Relaxed structures: Cmcm YGe3(021) on F-43m BeS(110)

3 cells of YGe3(021) on 8 of BeS(110), with [1-12] along [3-3-2]; the film is strained by +0.1% and −0.7% in the plane and +0.4% along its normal. The learned potential PET-MAD placed the film on the substrate, for up to three pairs of terminations. DFT then relaxed up to 6 Å on each side of the interface, with the rest of the substrate held and the rest of the film rigid, and the same atoms of each slab alone.

The interface (88 Be, 72 Ge, 88 S and 24 Y atoms), relaxed in r2SCAN+rVV10:
272
Lattice="-10.3196 -4.8647 0 6.8798 -9.7294 0 0 0 46.08" pbc="T T F"
S -5.162 -11.004 6.665
S -1.722 -11.004 6.665
S 1.717 -11.004 6.665
S -8.602 -6.139 6.665
S -5.162 -6.139 6.665
S -1.722 -6.139 6.665
S 1.717 -6.139 6.665
S -1.722 -1.275 6.665
Be -3.442 -10.069 7.157
Be -0.002 -10.069 7.157
Be 3.438 -10.069 7.157
Be -6.882 -5.204 7.157
Be -3.442 -5.204 7.157
Be -0.002 -5.204 7.157
Be 3.438 -5.204 7.157
Be -0.002 -0.339 7.157
Be -5.158 -12.16 8.415
Be -1.718 -12.16 8.415
Be -8.597 -7.295 8.415
Be -5.158 -7.295 8.415
Be -1.718 -7.295 8.415
Be 1.722 -7.295 8.415
Be -5.158 -2.43 8.415
Be -1.718 -2.43 8.415
S -3.438 -13.374 8.473
S -6.878 -8.509 8.473
S -3.438 -8.509 8.473
S 0.002 -8.509 8.473
S 3.442 -8.509 8.473
S -6.878 -3.645 8.473
S -3.438 -3.645 8.473
S 0.002 -3.645 8.473
S -5.159 -10.953 10.171
S -1.719 -10.953 10.171
S 1.72 -10.953 10.171
Be -3.439 -9.733 10.202
Be 0.001 -9.733 10.202
Be 3.441 -9.733 10.202
S -8.599 -6.088 10.171
S -5.159 -6.088 10.171
S -1.72 -6.088 10.171
S 1.72 -6.088 10.171
Be -6.879 -4.868 10.202
Be -3.439 -4.868 10.202
Be 0.001 -4.868 10.202
Be 3.441 -4.868 10.202
S -1.719 -1.223 10.171
Be 0.001 -0.004 10.202
S -3.44 -13.378 11.895
Be -1.72 -12.162 11.895
S -6.88 -8.513 11.895
S -3.44 -8.513 11.895
S 0 -8.513 11.895
S 3.44 -8.513 11.895
Be -5.16 -7.297 11.895
Be -1.72 -7.297 11.895
Be 1.72 -7.297 11.895
Be 5.16 -7.297 11.895
S -6.88 -3.648 11.895
S -3.44 -3.648 11.895
S 0 -3.648 11.895
Be -5.16 -2.432 11.895
Be -1.72 -2.432 11.895
Be 1.72 -2.432 11.895
S -5.16 -10.946 13.615
S -1.72 -10.946 13.615
S 1.72 -10.946 13.615
Be -3.44 -9.729 13.615
Be 0 -9.729 13.615
Be 3.44 -9.729 13.615
S -8.6 -6.081 13.615
S -5.16 -6.081 13.615
S -1.72 -6.081 13.615
S 1.72 -6.081 13.615
Be -6.88 -4.865 13.615
Be -3.44 -4.865 13.615
Be 0 -4.865 13.615
Be 3.44 -4.865 13.615
S -1.72 -1.216 13.615
Be 0 0 13.615
S -3.44 -13.378 15.335
Be -1.72 -12.162 15.335
S -6.88 -8.513 15.335
S -3.44 -8.513 15.335
S 0 -8.513 15.335
S 3.44 -8.513 15.335
Be -5.16 -7.297 15.335
Be -1.72 -7.297 15.335
Be 1.72 -7.297 15.335
Be 5.16 -7.297 15.335
S -6.88 -3.648 15.335
S -3.44 -3.648 15.335
S 0 -3.648 15.335
Be -5.16 -2.432 15.335
Be -1.72 -2.432 15.335
Be 1.72 -2.432 15.335
S -5.16 -10.946 17.055
S -1.72 -10.946 17.055
S 1.72 -10.946 17.055
Be -3.44 -9.729 17.055
Be 0 -9.729 17.055
Be 3.44 -9.729 17.055
S -8.6 -6.081 17.055
S -5.16 -6.081 17.055
S -1.72 -6.081 17.055
S 1.72 -6.081 17.055
Be -6.88 -4.865 17.055
Be -3.44 -4.865 17.055
Be 0 -4.865 17.055
Be 3.44 -4.865 17.055
S -1.72 -1.216 17.055
Be 0 0 17.055
S -3.44 -13.378 18.775
Be -1.72 -12.162 18.775
S -6.88 -8.513 18.775
S -3.44 -8.513 18.775
S 0 -8.513 18.775
S 3.44 -8.513 18.775
Be -5.16 -7.297 18.775
Be -1.72 -7.297 18.775
Be 1.72 -7.297 18.775
Be 5.16 -7.297 18.775
S -6.88 -3.648 18.775
S -3.44 -3.648 18.775
S 0 -3.648 18.775
Be -5.16 -2.432 18.775
Be -1.72 -2.432 18.775
Be 1.72 -2.432 18.775
S 1.721 -10.959 20.495
S -5.153 -10.945 20.495
S -1.72 -10.928 20.488
Be 3.445 -9.755 20.466
Be -6.877 -9.727 20.48
Be -3.446 -9.712 20.513
Be 0.012 -9.732 20.475
S -8.59 -6.1 20.516
S -5.165 -6.076 20.494
S -1.725 -6.088 20.486
S 1.719 -6.067 20.465
Be -10.294 -4.879 20.46
Be -6.882 -4.85 20.508
Be -3.44 -4.868 20.472
Be -0.011 -4.866 20.495
S -1.699 -1.225 20.491
S 3.45 -8.521 22.135
Be 1.749 -7.315 22.148
S -3.388 -13.351 22.182
Be -1.687 -12.123 22.206
S -6.871 -8.505 22.236
S -3.455 -8.497 22.247
S 0.011 -8.495 22.186
Be -5.14 -7.266 22.249
Be -1.73 -7.281 22.242
Be 5.167 -7.341 22.193
S -0.001 -3.689 22.248
S -6.893 -3.63 22.237
S -3.431 -3.615 22.193
Be -1.703 -2.466 22.205
Be 1.712 -12.136 22.271
Be 1.685 -2.476 22.255
Be -3.384 -5.13 23.535
Be 0.067 -0.257 23.529
Be 3.461 -5.194 23.557
Be 0.112 -9.904 23.66
S -1.747 -1.093 23.847
S -5.125 -11.034 23.922
S -1.718 -10.787 23.908
Be 3.343 -9.646 23.875
S 1.786 -6.245 23.899
S -5.131 -6.026 23.927
Be -6.919 -4.981 23.853
Be 0.055 -5.038 23.878
S 1.749 -10.98 24.001
Be -3.554 -9.668 23.994
S -8.628 -6.201 24.031
S -1.706 -6.14 23.96
Ge 3.032 -8.176 25.77
Ge -6.94 -4.03 25.863
Ge -2.045 -12.039 25.957
Ge -4.459 -8.33 25.957
Ge 0.483 -4.454 26.101
Ge -1.607 -1.584 26.228
Y -5.004 -11.205 26.743
Ge 1.039 -9.069 26.844
Y -7.311 -7.872 26.848
Ge -3.54 -2.791 26.912
Y -9.685 -4.807 27.027
Ge -1.182 -5.918 27.184
Y -4.124 -5.67 27.334
Y -1.85 -8.832 27.431
Ge 2.465 -5.831 27.593
Y 0.557 -11.865 27.659
Ge 4.811 -9.023 27.773
Ge 0.271 -2.66 27.916
Ge -7.057 -5.225 28.14
Ge -2.567 -11.77 28.418
Ge 2.833 -10.312 28.391
Ge -4.859 -8.63 28.391
Ge 0.605 -7.199 28.499
Ge -1.866 -3.787 28.548
Ge 4.122 -7.045 29.498
Ge 1.913 -3.909 29.542
Ge -5.329 -4.054 29.644
Ge -0.504 -0.545 29.617
Ge -0.826 -10.502 29.724
Ge -3.077 -7.327 29.653
Y -1.56 -13.569 30.547
Ge 2.29 -8.362 30.517
Y -6.165 -7.055 30.513
Y -3.883 -10.3 30.591
Ge 0.04 -5.149 30.552
Ge -2.279 -1.932 30.57
Y 1.704 -11.227 31.179
Y -0.59 -7.984 31.179
Y -2.883 -4.741 31.179
Ge -4.429 -13.129 31.354
Ge -6.723 -9.886 31.354
Ge -9.016 -6.643 31.354
Ge -1.408 -10.988 32.07
Ge -3.701 -7.745 32.07
Ge -5.994 -4.502 32.07
Ge 4.002 -9.6 32.221
Ge 1.709 -6.357 32.221
Ge -0.584 -3.114 32.221
Ge -5.045 -11.139 33.197
Ge -7.338 -7.895 33.197
Ge -9.632 -4.652 33.197
Ge 0.363 -9.747 33.347
Ge -1.93 -6.504 33.347
Ge -4.223 -3.261 33.347
Ge 3.38 -7.602 34.06
Ge 1.086 -4.359 34.06
Ge -1.207 -1.116 34.06
Y -0.457 -12.75 34.238
Y -2.75 -9.507 34.238
Y -5.044 -6.264 34.238
Y 2.813 -10.442 34.839
Y 0.519 -7.199 34.839
Y -1.774 -3.956 34.839
Ge -3.35 -12.364 34.875
Ge -5.643 -9.121 34.875
Ge -7.937 -5.877 34.875
Ge -0.309 -10.216 35.744
Ge -2.602 -6.973 35.744
Ge -4.896 -3.73 35.744
Ge 5.11 -8.816 35.83
Ge 2.817 -5.572 35.83
Ge 0.524 -2.329 35.83
Ge -1.595 -13.569 36.969
Ge -3.889 -10.326 36.969
Ge 1.456 -8.972 37.018
Ge -6.182 -7.083 36.969
Ge -0.837 -5.729 37.018
Ge -3.13 -2.486 37.018
Ge 4.494 -6.814 37.702
Ge 2.2 -3.571 37.702
Ge -0.093 -0.328 37.702
Y 0.816 -11.854 38.018
Y -1.477 -8.61 38.018
Y -3.77 -5.367 38.018
Ge -2.141 -11.517 38.48
Y 3.988 -9.608 38.5
Ge -4.434 -8.274 38.48
Y 1.695 -6.364 38.5
Ge -6.727 -5.03 38.48
Y -0.598 -3.121 38.5
Ge -4.012 -12.828 39.285
Ge -6.305 -9.585 39.285
Ge -8.599 -6.342 39.285
Ge 1.184 -9.163 39.455
Ge -1.109 -5.92 39.455
Ge -3.403 -2.677 39.455

The strained slab of Cmcm YGe3(021) alone (72 Ge and 24 Y atoms), relaxed in r2SCAN+rVV10:
96
Lattice="-10.3196 -4.8647 0 6.8798 -9.7294 0 0 0 26.88" pbc="T T F"
Ge -2.199 -11.557 6.727
Ge -4.492 -8.314 6.727
Ge -6.785 -5.071 6.727
Ge 2.994 -7.892 6.84
Ge 0.701 -4.649 6.84
Ge -1.592 -1.406 6.84
Y -4.994 -11.103 7.58
Ge 1.128 -9.209 7.642
Y -7.287 -7.86 7.58
Ge -1.165 -5.966 7.642
Y -9.581 -4.617 7.58
Ge -3.458 -2.723 7.642
Y 0.448 -12.118 8.135
Y -1.845 -8.875 8.135
Y -4.138 -5.632 8.135
Ge 4.808 -9.04 8.514
Ge 2.515 -5.796 8.514
Ge 0.222 -2.553 8.514
Ge -2.522 -11.786 9.153
Ge 2.85 -10.419 9.16
Ge -4.815 -8.543 9.153
Ge 0.557 -7.176 9.16
Ge -7.109 -5.3 9.153
Ge -1.736 -3.932 9.16
Ge 4.153 -7.071 10.296
Ge 1.86 -3.827 10.296
Ge -0.434 -0.584 10.296
Ge -0.73 -10.528 10.393
Ge -3.023 -7.285 10.393
Ge -5.316 -4.041 10.393
Y -1.579 -13.553 11.302
Y -3.872 -10.31 11.302
Ge 2.313 -8.375 11.28
Y -6.165 -7.067 11.302
Ge 0.02 -5.131 11.28
Ge -2.274 -1.888 11.28
Y 1.716 -11.226 11.911
Y -0.577 -7.983 11.911
Y -2.871 -4.74 11.911
Ge -4.417 -13.128 12.086
Ge -6.71 -9.885 12.086
Ge -9.004 -6.642 12.086
Ge -1.395 -10.987 12.801
Ge -3.689 -7.744 12.801
Ge -5.982 -4.501 12.801
Ge 4.015 -9.599 12.953
Ge 1.721 -6.356 12.953
Ge -0.572 -3.113 12.953
Ge -5.033 -11.138 13.928
Ge -7.326 -7.894 13.928
Ge -9.619 -4.651 13.928
Ge 0.376 -9.746 14.078
Ge -1.918 -6.503 14.078
Ge -4.211 -3.26 14.078
Ge 3.392 -7.601 14.792
Ge 1.099 -4.358 14.792
Ge -1.194 -1.115 14.792
Y -0.445 -12.749 14.97
Y -2.738 -9.506 14.97
Y -5.031 -6.263 14.97
Ge -3.338 -12.363 15.607
Y 2.825 -10.441 15.571
Ge -5.631 -9.12 15.607
Y 0.532 -7.198 15.571
Ge -7.924 -5.877 15.607
Y -1.762 -3.955 15.571
Ge -0.297 -10.215 16.476
Ge -2.59 -6.972 16.476
Ge -4.883 -3.729 16.476
Ge 5.123 -8.815 16.562
Ge 2.83 -5.572 16.562
Ge 0.536 -2.328 16.562
Ge -1.583 -13.568 17.7
Ge -3.876 -10.325 17.7
Ge 1.468 -8.972 17.75
Ge -6.17 -7.082 17.7
Ge -0.825 -5.728 17.75
Ge -3.118 -2.485 17.75
Ge 4.506 -6.813 18.433
Ge 2.213 -3.57 18.433
Ge -0.081 -0.327 18.433
Y 0.829 -11.853 18.75
Y -1.465 -8.609 18.75
Y -3.758 -5.366 18.75
Ge -2.128 -11.516 19.212
Y 4.001 -9.607 19.232
Ge -4.421 -8.273 19.212
Y 1.707 -6.364 19.232
Ge -6.715 -5.03 19.212
Y -0.586 -3.12 19.232
Ge -4 -12.828 20.017
Ge -6.293 -9.584 20.017
Ge -8.586 -6.341 20.017
Ge 1.196 -9.162 20.187
Ge -1.097 -5.919 20.187
Ge -3.39 -2.676 20.187
